Relaxed structures from a DFT study of these cases:
- tetrakis(dimethylamido)hafnium adsorbed on a full inhibitor layer of 2,2,6,6-tetramethyl-3,5-heptanedione (enol) (bound by Hthd + OH* → C11H19O2* + H2O; 1.7 per nm²) on amorphous HfO2 with 6.7 OH per nm²
- the reaction Hf(NMe2)4 → HfC8H24N4(H)* (in which the surface's O-H bond parts, with what it took from the surface in brackets; Hf(NMe2)4 = tetrakis(dimethylamido)hafnium) at a full inhibitor layer of 2,2,6,6-tetramethyl-3,5-heptanedione (enol) (bound by Hthd + OH* → C11H19O2* + H2O; 1.7 per nm²) on amorphous HfO2 with 6.7 OH per nm²
- the reaction O-H* + Hf(NMe2)4 → O-Hf(NMe2)3* + HNMe2 (Hf(NMe2)4 = tetrakis(dimethylamido)hafnium) at a full inhibitor layer of 2,2,6,6-tetramethyl-3,5-heptanedione (enol) (bound by Hthd + OH* → C11H19O2* + H2O; 1.7 per nm²) on amorphous HfO2 with 6.7 OH per nm²
- tetrakis(dimethylamido)hafnium adsorbed on a full inhibitor layer of 2,2,6,6-tetramethyl-3,5-heptanedione (enol) (bound by Hthd + OH* → C11H19O2* + H2O; 1.7 per nm²), less one molecule per cell, on amorphous HfO2 with 6.7 OH per nm²
- the reaction Hf(NMe2)4 → HfC8H24N4(H)* (in which the surface's O-H bond parts, with what it took from the surface in brackets; Hf(NMe2)4 = tetrakis(dimethylamido)hafnium) at a full inhibitor layer of 2,2,6,6-tetramethyl-3,5-heptanedione (enol) (bound by Hthd + OH* → C11H19O2* + H2O; 1.7 per nm²), less one molecule per cell, on amorphous HfO2 with 6.7 OH per nm²
- the reaction Hf(NMe2)4 → Hf(NMe2)4* (between the inhibitors; Hf(NMe2)4 = tetrakis(dimethylamido)hafnium) at a full inhibitor layer of 2,2,6,6-tetramethyl-3,5-heptanedione (enol) (bound by Hthd + OH* → C11H19O2* + H2O; 1.7 per nm²), less one molecule per cell, on amorphous HfO2 with 6.7 OH per nm²
- the reaction O-H* + Hf(NMe2)4 → O-Hf(NMe2)3* + HNMe2 (Hf(NMe2)4 = tetrakis(dimethylamido)hafnium) at a full inhibitor layer of 2,2,6,6-tetramethyl-3,5-heptanedione (enol) (bound by Hthd + OH* → C11H19O2* + H2O; 1.7 per nm²), less one molecule per cell, on amorphous HfO2 with 6.7 OH per nm²
- the reaction [C11H19O2]* + Hf(NMe2)4 → NMe2* + [C11H19O2]Hf(NMe2)3* (Hf(NMe2)4 = tetrakis(dimethylamido)hafnium) at a full inhibitor layer of 2,2,6,6-tetramethyl-3,5-heptanedione (enol) (bound by Hthd + OH* → C11H19O2* + H2O; 1.7 per nm²), less one molecule per cell, on amorphous HfO2 with 6.7 OH per nm²

They can include metastable forms and reference structures, such as a clean host or a free molecule. Learned potentials proposed many of the starting structures, and made any amorphous part.

A slab (C28H67Hf29N3O65), relaxed in r2SCAN+rVV10 with the first 49 atoms held:
192
Lattice="11.0452 0 0 -0.3012 10.8186 0 0 0 35" pbc="T T F"
H 3.936 6.808 6
O 4.147 7.473 6.655
H 0.503 1.544 7.021
H 2.618 3.776 7.005
O 1.034 0.885 7.479
O 1.971 3.436 7.627
H 6.892 8.544 7.691
O 1.544 9.102 7.869
O 9.528 8.735 8.066
Hf 3.057 7.979 8.209
H 4.377 10.627 8.22
O 2.018 6.307 8.3
O 4.565 9.685 8.311
O 6.901 8.257 8.61
Hf -0.088 9.996 8.559
O 10.165 4.413 8.75
Hf 2.333 1.742 8.914
O 4.261 1.958 8.916
Hf 1.026 4.792 8.981
H 6.879 6.044 8.958
O 9.872 0.572 9.287
O 6.962 5.309 9.578
O 7.571 2.533 9.751
Hf 8.725 8.243 9.782
O 1.72 0.124 9.932
Hf 5.617 9.168 10.042
O 1.548 3.061 10.13
Hf 8.717 4.309 10.109
O 3.958 7.954 10.117
Hf 5.618 2.347 10.356
O 9.403 6.454 10.389
O 10.53 9.066 10.431
O 5.564 0.263 10.567
Hf 8.797 1.012 10.78
O 7.66 9.826 10.836
O 0.983 5.385 10.872
O 5.046 4.194 10.951
O 6.887 7.56 10.973
O 9.74 2.813 11.216
Hf 6.206 5.764 11.69
O 1.466 8.172 11.661
Hf 0.733 10.249 11.7
Hf -0.152 6.857 11.828
Hf 0.517 3.438 11.92
O 7.726 4.499 11.956
O 4.279 2.079 12.061
O 6.846 1.814 12.203
Hf 3.387 7.977 12.179
O 5.192 9.052 12.168
O 9.947 0.166 12.236
O 0.985 1.491 12.356
O 4.137 6.133 12.376
O 10.28 5.043 12.588
O 2.793 10.172 12.563
Hf 5.194 0.32 12.664
Hf 4.007 3.953 12.76
O 9.395 8.104 12.775
Hf 7.349 8.68 12.81
O 2.03 4.103 13.176
O 6.775 6.84 13.454
Hf 7.378 3.193 13.634
O 5.751 4.402 13.597
O 0.421 9.871 13.711
O 6.614 10.409 13.723
Hf 10.644 1.025 13.945
O 0.456 6.869 13.885
O 10.932 3.11 14.195
O 3.028 8.133 14.287
O 8.746 1.767 14.356
O 4.316 0.391 14.491
Hf 10.379 5.129 14.542
O 3.772 3.066 14.684
Hf 10.102 8.598 14.712
Hf 2.252 10.149 14.696
O 8.37 4.716 14.783
O 7.948 8.549 14.866
O 1.449 1.131 15.021
O 6.397 2.07 15.103
Hf 1.815 3.148 15.076
O 9.492 10.495 15.25
Hf 7.592 6.576 15.343
Hf 7.708 0.326 15.382
H 5.512 5.233 15.378
Hf 1.896 6.994 15.472
O 9.65 6.766 15.579
O 1.072 4.985 15.665
O 0.948 8.656 15.912
Hf 4.549 1.721 16.041
O 5.855 5.755 16.138
O 3.023 10.782 16.649
H 9.507 1.592 16.736
O 6.048 0.445 16.807
O 3.2 6.379 16.838
O 2.597 2.598 16.963
H 0.478 0.087 17.088
O 7.807 9.982 17.193
H 2.617 0.162 17.273
H 9.343 4.643 17.263
O 5.038 3.408 17.354
H 0.271 5.895 17.424
O 7.791 7.023 17.442
H 5.553 10.497 17.354
H 5.973 3.356 17.595
H 2.76 3.227 17.675
C 9.25 1.516 17.797
H 8.164 1.572 17.925
Hf 4.568 5.482 17.902
C 8.836 9.838 17.907
C 8.851 7.317 18.093
C 0.302 0.231 18.153
H 9.683 2.394 18.262
C 9.16 4.825 18.326
C 9.335 8.603 18.32
C 9.843 0.268 18.435
H 0.756 1.179 18.446
C 0.096 6.269 18.429
H 8.102 4.67 18.52
H 0.512 7.267 18.508
H 0.501 10.247 18.697
C 9.646 6.191 18.76
H 9.728 4.091 18.893
H 10.218 8.655 18.937
H 6.104 9.545 18.932
O 5.152 7.185 19.043
H 0.647 5.609 19.105
O 6.108 4.724 19.331
O 3.357 4.946 19.371
H 2.459 8.017 19.443
H 4.41 9.71 19.426
H 1.87 2.966 19.578
C 5.442 9.725 19.78
C 9.584 0.321 19.949
H 7.537 2.716 19.899
H 0.127 2.932 19.883
H 0.895 8.568 20.074
H 8.513 0.309 20.153
H 5.657 10.719 20.181
H 5.097 2.458 20.283
C 9.472 6.319 20.284
C 5.43 7.277 20.283
H 9.999 1.238 20.367
C 1.118 2.897 20.363
C 1.928 8.315 20.351
H 7.839 8.623 20.414
H 9.739 10.291 20.462
C 6.025 4.915 20.577
H 8.427 6.202 20.577
H 9.82 7.287 20.646
H 2.378 9.251 20.72
H 1.206 1.906 20.836
H 10.072 5.549 20.772
C 7.676 3.064 20.921
H 8.528 3.745 20.936
C 5.699 8.67 20.853
C 5.566 6.143 21.117
Hf 2.73 5.385 21.196
C 5.255 2.727 21.33
N 1.281 3.959 21.327
C 7.177 8.734 21.272
N 1.953 7.275 21.356
H 7.918 2.205 21.549
C 6.415 3.734 21.462
H 4.323 3.127 21.734
H 7.369 9.706 21.731
H 5.496 1.825 21.899
H 7.416 7.96 22.003
H 3.818 8.68 21.986
H 10.341 3.863 22.058
C 4.866 8.94 22.114
H 5.706 6.314 22.174
H 0.154 7.928 22.264
C 0.336 3.818 22.412
H 4.941 10.003 22.359
C 1.196 7.689 22.522
H 0.451 2.848 22.921
C 6.631 4.117 22.921
H 7.452 4.832 23.024
H 5.253 8.381 22.967
H 1.628 8.594 22.981
H 0.474 4.604 23.157
N 3.261 5.031 23.203
H 2.797 2.984 23.302
H 1.184 6.905 23.282
H 5.729 4.544 23.355
H 6.891 3.226 23.496
H 3.67 7.055 23.595
C 3.159 3.791 23.94
C 3.684 6.088 24.096
H 4.124 3.472 24.369
H 4.701 5.935 24.501
H 2.46 3.886 24.787
H 3.018 6.161 24.971

A slab (C22H50Hf28O65), relaxed in r2SCAN+rVV10 with the first 49 atoms held:
165
Lattice="11.0452 0 0 -0.3012 10.8186 0 0 0 30" pbc="T T F"
H 3.936 6.808 6
O 4.147 7.473 6.655
H 0.503 1.544 7.021
H 2.618 3.776 7.005
O 1.034 0.885 7.479
O 1.971 3.436 7.627
H 6.892 8.544 7.691
O 1.544 9.102 7.87
O 9.528 8.735 8.066
Hf 3.057 7.979 8.209
H 4.377 10.627 8.22
O 2.018 6.307 8.3
O 4.565 9.685 8.312
O 6.901 8.257 8.61
Hf -0.088 9.996 8.559
O 10.165 4.413 8.75
Hf 2.333 1.742 8.914
O 4.261 1.958 8.916
Hf 1.026 4.792 8.981
H 6.879 6.044 8.958
O 9.872 0.572 9.287
O 6.962 5.309 9.578
O 7.571 2.533 9.751
Hf 8.725 8.243 9.782
O 1.72 0.124 9.932
Hf 5.617 9.168 10.042
O 1.548 3.061 10.13
Hf 8.717 4.309 10.109
O 3.958 7.954 10.117
Hf 5.618 2.347 10.356
O 9.403 6.454 10.389
O 10.53 9.066 10.431
O 5.564 0.263 10.567
Hf 8.797 1.012 10.78
O 7.66 9.826 10.836
O 0.983 5.385 10.872
O 5.046 4.194 10.951
O 6.887 7.56 10.973
O 9.74 2.813 11.216
Hf 6.206 5.764 11.69
O 1.466 8.172 11.661
Hf 0.733 10.249 11.7
Hf -0.152 6.857 11.828
Hf 0.517 3.438 11.92
O 7.726 4.499 11.956
O 4.279 2.079 12.061
O 6.846 1.814 12.203
Hf 3.387 7.977 12.179
O 5.192 9.052 12.168
O 9.953 0.189 12.256
O 1.005 1.493 12.361
O 4.175 6.143 12.362
O 10.26 5.048 12.576
O 2.78 10.171 12.568
Hf 5.188 0.32 12.669
Hf 4.025 3.952 12.793
O 9.404 8.117 12.804
Hf 7.364 8.703 12.775
O 2.038 4.13 13.151
O 6.8 6.865 13.463
Hf 7.4 3.152 13.622
O 5.77 4.381 13.626
O 6.68 10.443 13.615
O 0.438 9.9 13.719
O 0.411 6.834 13.902
Hf 10.71 1.06 13.976
O 10.953 3.144 14.133
O 2.996 8.1 14.28
O 8.792 1.76 14.423
O 4.394 0.15 14.538
O 3.771 2.793 14.567
Hf 10.239 5.118 14.551
Hf 10.135 8.615 14.734
Hf 2.239 10.088 14.731
O 8.265 4.729 14.858
O 7.893 8.676 14.897
O 6.402 1.95 14.978
Hf 1.848 3.302 15.037
O 1.466 1.225 15.101
H 5.537 5.309 15.076
Hf 7.806 0.188 15.333
O 3.218 5.221 15.345
O 9.576 10.499 15.296
Hf 7.526 6.671 15.369
Hf 1.861 6.816 15.369
O 9.555 6.813 15.586
O 0.749 4.943 15.808
Hf 4.639 1.619 15.943
O 0.952 8.619 15.869
O 5.722 5.756 15.956
O 3.3 0.026 16.704
O 6.175 0.32 16.718
O 2.915 3.057 16.929
H 6.316 3.476 16.897
H 9.956 1.376 17.034
O 5.398 3.313 17.142
Hf 4.114 5.018 17.102
H 2.562 0.237 17.284
O 2.601 6.583 17.343
O 8.005 10.039 17.312
H 5.77 10.421 17.346
O 7.596 7.169 17.43
H 8.441 4.596 17.476
H 0.328 10.43 17.596
H 2.565 2.912 17.815
H 10.691 5.844 17.806
C 9.645 1.434 18.079
H 8.578 1.673 18.12
H 2.485 7.197 18.069
H 4.377 9.06 18.196
C 8.822 9.791 18.227
C 8.456 7.293 18.365
H 10.192 2.26 18.542
C 8.18 4.792 18.52
O 4.937 6.449 18.521
H 6.093 8.745 18.506
H 7.1 4.932 18.586
C 0.103 10.635 18.645
C 9.957 0.132 18.811
C 9.014 8.503 18.779
C 10.431 5.834 18.865
H 0.997 0.673 18.991
C 5.159 9.077 18.961
H 8.448 3.908 19.101
O 3.483 4.259 19.059
C 8.918 6.006 19.079
H 0.407 9.762 19.227
H 10.749 4.873 19.281
H 5.272 10.11 19.305
H -0.044 6.62 19.365
H 9.728 8.436 19.587
C 4.683 6.738 19.728
H 2.628 8.472 19.938
H 3.758 1.902 19.952
H 1.47 3.034 20.062
C 4.792 8.206 20.154
C 9.606 0.301 20.297
C 3.677 4.577 20.279
H 8.54 0.508 20.424
C 8.623 6.08 20.584
H 10.168 1.143 20.713
C 4.235 5.79 20.666
C 3.412 8.645 20.682
H 7.547 6.087 20.773
H 6.844 8.239 20.869
H 3.434 9.716 20.89
H 9.549 10.229 20.879
C 3.943 2.225 20.977
H 5.022 2.347 21.101
C 1.692 3.326 21.09
H 9.043 5.197 21.074
H 9.061 6.964 21.051
C 3.2 3.534 21.289
H 1.137 4.242 21.308
C 5.839 8.395 21.26
H 3.133 8.118 21.595
H 5.78 9.42 21.635
H 3.605 1.441 21.658
H 4.213 6.068 21.707
H 1.334 2.538 21.757
H 5.682 7.719 22.103
C 3.469 3.931 22.738
H 4.532 4.101 22.917
H 2.921 4.833 23.018
H 3.142 3.128 23.402

A slab (C30H74Hf29N4O65), relaxed in r2SCAN+rVV10 with the first 49 atoms held:
202
Lattice="11.0452 0 0 -0.3012 10.8186 0 0 0 35" pbc="T T F"
H 3.936 6.808 6
O 4.147 7.473 6.655
H 0.503 1.544 7.021
H 2.618 3.776 7.005
O 1.034 0.885 7.479
O 1.971 3.436 7.627
H 6.892 8.544 7.691
O 1.544 9.102 7.869
O 9.528 8.735 8.066
Hf 3.057 7.979 8.209
H 4.377 10.627 8.22
O 2.018 6.307 8.3
O 4.565 9.685 8.311
O 6.901 8.257 8.61
Hf -0.088 9.996 8.559
O 10.165 4.413 8.75
Hf 2.333 1.742 8.914
O 4.261 1.958 8.916
Hf 1.026 4.792 8.981
H 6.879 6.044 8.958
O 9.872 0.572 9.287
O 6.962 5.309 9.578
O 7.571 2.533 9.751
Hf 8.725 8.243 9.782
O 1.72 0.124 9.932
Hf 5.617 9.168 10.042
O 1.548 3.061 10.13
Hf 8.717 4.309 10.109
O 3.958 7.954 10.117
Hf 5.618 2.347 10.356
O 9.403 6.454 10.389
O 10.53 9.066 10.431
O 5.564 0.263 10.567
Hf 8.797 1.012 10.78
O 7.66 9.826 10.836
O 0.983 5.385 10.872
O 5.046 4.194 10.951
O 6.887 7.56 10.973
O 9.74 2.813 11.216
Hf 6.206 5.764 11.69
O 1.466 8.172 11.661
Hf 0.733 10.249 11.7
Hf -0.152 6.857 11.828
Hf 0.517 3.438 11.92
O 7.726 4.499 11.956
O 4.279 2.079 12.061
O 6.846 1.814 12.203
Hf 3.387 7.977 12.179
O 5.192 9.052 12.168
O 9.972 0.178 12.242
O 1.012 1.496 12.366
O 4.188 6.132 12.375
O 2.782 10.158 12.53
Hf 5.175 0.301 12.642
O 10.261 5.045 12.555
Hf 4.033 3.943 12.841
O 9.399 8.112 12.802
Hf 7.365 8.711 12.77
O 2.047 4.083 13.162
O 6.786 6.868 13.484
Hf 7.438 3.143 13.617
O 6.683 10.454 13.574
O 5.784 4.327 13.68
O 0.459 9.903 13.72
O 0.415 6.86 13.881
Hf 10.732 1.062 13.969
O 10.944 3.155 14.153
O 8.819 1.732 14.345
O 3.025 8.123 14.275
O 4.362 0.181 14.475
Hf 10.24 5.14 14.521
O 3.764 2.79 14.738
Hf 10.159 8.609 14.726
Hf 2.254 10.099 14.726
O 8.271 4.746 14.823
O 7.896 8.701 14.893
O 1.461 1.235 15.135
O 6.537 1.958 15.124
Hf 1.819 3.302 15.089
O 3.275 5.236 15.242
H 5.648 5.155 15.187
Hf 7.861 0.144 15.297
Hf 1.891 6.804 15.345
O 9.614 10.488 15.292
Hf 7.518 6.656 15.363
O 9.538 6.818 15.567
O 0.751 5.034 15.744
O 0.965 8.595 15.871
Hf 4.797 1.547 15.962
O 5.799 5.607 16.079
O 5.809 10.77 16.509
O 3.042 10.813 16.692
H 5.527 9.933 16.884
H 10.266 1.66 17.024
Hf 4.047 4.817 17.03
O 2.274 3.531 17.198
H 2.65 0.105 17.348
H 8.977 4.94 17.254
O 2.626 6.473 17.326
O 4.791 2.999 17.406
O 7.655 7.482 17.361
O 8.094 10.495 17.373
H 2.609 2.746 17.642
H 0.507 10.539 17.633
H 4.633 7.947 17.658
H -0.079 6.377 17.789
C 9.956 1.741 18.068
H 8.91 2.049 18.086
H 2.023 6.521 18.072
H 7.479 5.127 18.171
C 8.605 7.617 18.201
C 8.984 10.14 18.177
C 8.566 5.096 18.251
H 10.563 2.522 18.533
H 2.383 8.462 18.547
C 5.085 8.051 18.647
C 9.205 8.814 18.594
C 0.601 0.027 18.662
H 6.268 0.804 18.678
H 5.928 7.371 18.705
H 5.479 9.065 18.749
C 10.171 0.417 18.794
H 7.002 3.032 18.822
H 8.851 4.231 18.849
C 10.655 6.278 18.83
H 1.224 0.891 18.924
C 9.125 6.349 18.906
O 4.374 5.437 19.095
H -0.039 5.305 19.185
H 9.987 8.701 19.33
H 0.572 10.022 19.322
H 4.849 2.612 19.356
H 0.099 7.053 19.425
C 2.821 8.625 19.531
H 4.844 0.296 19.601
H 3.1 9.68 19.582
C 5.784 0.846 19.657
C 3.766 6.271 19.847
C 4.081 7.776 19.752
C 6.712 3.065 19.871
N 5.506 2.238 20.057
H 6.488 4.102 20.128
C 9.786 0.557 20.272
H 2.061 8.461 20.298
H 6.43 0.375 20.398
H 8.726 0.797 20.375
H 7.551 6.427 20.409
C 8.644 6.391 20.367
H 7.521 2.693 20.5
H 10.362 1.36 20.735
H 0.048 3.873 20.77
C 2.821 5.897 20.817
H 9.675 10.453 20.827
H 8.971 5.489 20.894
H 9.03 7.262 20.899
H 2.637 0.888 21.106
C 4.712 8.194 21.096
H 4.919 9.264 21.064
O 3.355 3.637 21.237
H 2.257 6.714 21.233
H 5.658 7.677 21.274
C 2.602 4.656 21.415
H 1.006 2.555 21.453
C 0.47 3.471 21.693
H 0.255 6.221 21.714
H 5.355 5.395 21.867
H 4.049 7.998 21.941
H 2.388 10.169 21.98
C 2.619 0.44 22.107
Hf 4.882 2.437 22.223
H 7.305 10.504 22.316
H 10.691 3.227 22.368
C 1.409 4.483 22.368
H 1.629 0.658 22.541
H 8.694 1.882 22.571
C 0.632 5.772 22.633
H 5.615 10.342 22.83
N 3.699 0.946 22.928
N 6.627 1.5 22.858
C 6.84 0.073 23.008
C 5.493 5.353 22.95
H 7.728 3.279 23.088
C 7.85 2.199 23.203
H 6.508 5.725 23.174
H 1.241 6.509 23.164
H 10.815 5.542 23.263
N 5.297 4.013 23.441
H 4.781 6.069 23.392
H 2.359 2.941 23.592
C 1.882 3.915 23.711
H 6.888 10.648 24.024
C 3.706 0.336 24.236
H 8.148 2.001 24.246
H 2.593 4.587 24.195
H 3.464 10.057 24.165
H 1.018 3.793 24.37
H 2.793 0.574 24.804
H 4.567 0.677 24.814
C 5.541 3.916 24.859
H 6.557 4.251 25.122
H 5.434 2.885 25.201
H 4.837 4.537 25.436

A slab (C30H74Hf29N4O65), relaxed in r2SCAN+rVV10 with the first 49 atoms held:
202
Lattice="11.0452 0 0 -0.3012 10.8186 0 0 0 35" pbc="T T F"
H 3.936 6.808 6
O 4.147 7.473 6.655
H 0.503 1.544 7.021
H 2.618 3.776 7.005
O 1.034 0.885 7.479
O 1.971 3.436 7.627
H 6.892 8.544 7.691
O 1.544 9.102 7.869
O 9.528 8.735 8.066
Hf 3.057 7.979 8.209
H 4.377 10.627 8.22
O 2.018 6.307 8.3
O 4.565 9.685 8.311
O 6.901 8.257 8.61
Hf -0.088 9.996 8.559
O 10.165 4.413 8.75
Hf 2.333 1.742 8.914
O 4.261 1.958 8.916
Hf 1.026 4.792 8.981
H 6.879 6.044 8.958
O 9.872 0.572 9.287
O 6.962 5.309 9.578
O 7.571 2.533 9.751
Hf 8.725 8.243 9.782
O 1.72 0.124 9.932
Hf 5.617 9.168 10.042
O 1.548 3.061 10.13
Hf 8.717 4.309 10.109
O 3.958 7.954 10.117
Hf 5.618 2.347 10.356
O 9.403 6.454 10.389
O 10.53 9.066 10.431
O 5.564 0.263 10.567
Hf 8.797 1.012 10.78
O 7.66 9.826 10.836
O 0.983 5.385 10.872
O 5.046 4.194 10.951
O 6.887 7.56 10.973
O 9.74 2.813 11.216
Hf 6.206 5.764 11.69
O 1.466 8.172 11.661
Hf 0.733 10.249 11.7
Hf -0.152 6.857 11.828
Hf 0.517 3.438 11.92
O 7.726 4.499 11.956
O 4.279 2.079 12.061
O 6.846 1.814 12.203
Hf 3.387 7.977 12.179
O 5.192 9.052 12.168
O 9.97 0.178 12.243
O 1.011 1.496 12.366
O 4.189 6.131 12.375
O 2.782 10.157 12.529
Hf 5.176 0.301 12.642
O 10.26 5.044 12.555
Hf 4.033 3.943 12.841
O 9.4 8.113 12.801
Hf 7.366 8.711 12.769
O 2.047 4.083 13.162
O 6.788 6.869 13.484
Hf 7.437 3.143 13.617
O 6.682 10.454 13.574
O 5.783 4.327 13.682
O 0.459 9.904 13.72
O 0.415 6.86 13.88
Hf 10.731 1.062 13.969
O 10.943 3.154 14.154
O 8.817 1.732 14.346
O 3.026 8.123 14.275
O 4.358 0.186 14.473
Hf 10.239 5.14 14.521
O 3.764 2.792 14.741
Hf 10.16 8.61 14.726
Hf 2.253 10.097 14.725
O 8.27 4.745 14.826
O 7.898 8.703 14.89
O 1.46 1.234 15.135
O 6.536 1.957 15.124
Hf 1.817 3.301 15.089
O 3.274 5.237 15.242
H 5.649 5.159 15.187
Hf 7.86 0.143 15.297
Hf 1.89 6.804 15.343
O 9.615 10.489 15.293
Hf 7.518 6.659 15.363
O 9.537 6.818 15.567
O 0.75 5.034 15.744
O 0.966 8.595 15.869
Hf 4.796 1.547 15.962
O 5.799 5.609 16.081
O 5.806 10.768 16.508
O 3.046 10.804 16.69
H 5.516 9.931 16.878
H 10.14 1.738 17.049
Hf 4.044 4.815 17.028
O 2.269 3.529 17.197
H 8.924 4.957 17.261
O 2.622 6.471 17.326
H 2.664 0.079 17.358
O 4.788 2.998 17.408
O 7.657 7.506 17.356
O 8.095 10.512 17.37
H 0.474 10.751 17.499
H 2.603 2.741 17.637
H 4.634 7.946 17.655
H -0.094 6.316 17.782
C 9.893 1.778 18.113
H 2.016 6.518 18.07
H 8.845 2.064 18.201
H 7.444 5.162 18.202
C 8.606 7.637 18.197
C 8.987 10.159 18.174
C 8.531 5.12 18.265
H 2.396 8.473 18.534
C 0.601 0.093 18.565
H 10.512 2.557 18.565
C 5.087 8.047 18.644
C 9.211 8.833 18.589
H 6.26 0.812 18.676
H 5.925 7.361 18.701
H 5.489 9.058 18.744
C 10.171 0.439 18.786
H 6.966 3.071 18.83
C 10.641 6.273 18.827
H 1.22 0.93 18.914
H 8.817 4.254 18.86
C 9.113 6.368 18.908
O 4.369 5.438 19.096
H 0.602 10.013 19.102
H -0.066 5.314 19.229
H 9.992 8.718 19.326
H 4.837 2.606 19.357
H 0.099 7.068 19.383
C 2.825 8.633 19.523
H 4.853 0.283 19.613
H 3.109 9.685 19.578
C 5.785 0.847 19.66
C 4.081 7.777 19.747
C 3.76 6.275 19.843
C 6.692 3.071 19.885
N 5.491 2.236 20.062
H 6.472 4.101 20.174
C 9.856 0.528 20.283
H 2.058 8.47 20.283
H 6.446 0.387 20.395
H 8.794 0.724 20.444
C 8.641 6.423 20.371
H 7.55 6.479 20.419
H 7.511 2.681 20.49
H 10.423 1.343 20.737
H 0.049 3.846 20.784
C 2.809 5.904 20.809
H 9.807 10.422 20.807
H 8.955 5.517 20.898
H 9.046 7.289 20.9
H 2.631 0.875 21.109
C 4.712 8.191 21.092
H 4.927 9.26 21.061
O 3.347 3.649 21.242
H 2.242 6.723 21.219
H 5.653 7.668 21.272
C 2.591 4.667 21.414
H 1.015 2.55 21.5
C 0.472 3.467 21.717
H 0.236 6.216 21.688
H 5.331 5.406 21.873
H 4.046 8 21.935
H 2.407 10.164 21.993
C 2.614 0.434 22.113
Hf 4.868 2.447 22.227
H 10.692 3.231 22.395
C 1.402 4.498 22.371
H 7.267 10.485 22.35
H 1.618 0.633 22.538
H 8.673 1.857 22.541
C 0.615 5.785 22.615
N 3.677 0.966 22.939
N 6.607 1.498 22.863
H 5.574 10.348 22.863
C 6.804 0.073 23.035
C 5.47 5.363 22.956
H 7.73 3.269 23.058
H 1.217 6.536 23.134
C 7.842 2.189 23.182
H 10.799 5.559 23.247
H 6.478 5.754 23.18
N 5.298 4.019 23.446
H 4.746 6.067 23.398
H 2.37 2.986 23.617
C 1.886 3.958 23.721
H 6.848 10.658 24.056
H 8.154 1.997 24.222
H 2.595 4.644 24.19
H 3.444 10.095 24.204
C 3.676 0.374 24.257
H 1.027 3.843 24.387
H 2.755 0.613 24.811
H 4.527 0.732 24.838
C 5.552 3.923 24.862
H 6.554 4.298 25.122
H 5.492 2.885 25.195
H 4.826 4.508 25.449
